Relaxed point defects in TbPO4 (I41/amd)

Each is one defect in a periodic cell, named by the atoms that it adds and removes. Nearby atoms may have rearranged, and its site needn't be the most stable one. Unless it was free, the lattice is the bulk crystal's, which may come from another functional.

One Tb vacancy (O64P16Tb15, net moment 3 μB), relaxed in r2SCAN:
95
Lattice="6.9252 -6.9252 6.0441 13.8503 0 12.0881 -13.8503 13.8503 0" pbc="T T T"
O 0 0.479 1.335
O -6.925 7.459 1.34
Tb -3.414 5.194 2.191
Tb -10.404 12.119 2.24
P 0 1.697 2.29
P -6.925 8.671 2.294
O -1.208 1.681 3.256
O 1.208 1.681 3.256
O -8.131 8.686 3.252
O -5.719 8.686 3.252
O 3.412 -2.939 4.294
O 3.412 -0.524 4.294
O -3.433 3.988 4.299
O -3.433 6.4 4.299
O -6.925 10.902 4.663
O 0 3.982 4.753
P 3.428 -1.731 5.26
Tb 0 1.715 5.31
P -3.448 5.194 5.256
Tb -6.925 8.705 5.36
O 2.25 1.738 5.84
O 4.662 1.744 5.841
O -4.662 8.644 5.841
O -2.25 8.65 5.84
O 2.21 -1.731 6.216
O 4.631 -1.731 6.186
O -4.66 5.194 6.21
O -2.248 5.194 6.227
P 3.456 1.738 6.797
Tb 0 5.194 6.797
P -3.456 8.65 6.797
O 6.925 -4.025 7.409
O 6.925 0.563 7.409
O 0 2.946 7.368
O 0 7.442 7.368
O 3.45 0.532 7.754
O 3.456 2.944 7.754
O -3.456 7.444 7.754
O -3.45 9.856 7.754
Tb -3.512 12.119 8.235
P 6.925 1.765 8.334
Tb 3.479 5.194 8.284
P 0 8.642 8.338
O -1.212 5.194 8.841
O 1.212 5.194 8.841
O 5.709 -1.731 8.931
O 8.142 -1.731 8.931
O 5.718 1.782 9.3
O 8.133 1.782 9.3
O -1.206 8.627 9.296
O 1.206 8.627 9.296
Tb 10.39 -5.192 9.819
P 6.925 -1.731 9.841
Tb 3.461 1.729 9.819
P 0 5.194 9.797
O 10.358 -2.937 10.343
O 10.358 -0.525 10.343
O 3.513 3.986 10.339
O 3.513 6.401 10.339
O 0 6.411 10.707
O 6.925 -0.52 10.798
O 6.925 3.988 10.78
O 0 10.905 10.775
P 10.373 -1.731 11.3
P 3.497 5.194 11.304
Tb 6.925 1.747 11.355
Tb 0 8.607 11.404
O 9.175 1.725 11.884
O 11.587 1.719 11.885
O 2.263 8.669 11.885
O 4.675 8.663 11.884
O 2.294 5.194 12.23
O 9.173 -1.731 12.271
O 11.585 -1.731 12.254
O 4.715 5.194 12.26
Tb 13.85 -1.731 12.818
P 10.381 1.725 12.841
P 3.469 8.663 12.841
Tb 6.925 5.194 12.865
O 13.85 -3.942 13.423
O 6.925 2.929 13.428
O 10.381 0.519 13.798
O 10.375 2.931 13.798
O 3.475 7.457 13.798
O 3.469 9.869 13.798
O 12.645 -1.731 14.903
O 15.056 -1.731 14.903
O 5.711 5.194 14.907
O 8.14 5.194 14.907
Tb 17.315 -5.196 15.863
P 13.85 -1.731 15.863
Tb 10.386 1.733 15.863
P 6.925 5.194 15.863
O 13.85 -0.526 16.824
O 6.925 6.408 16.819
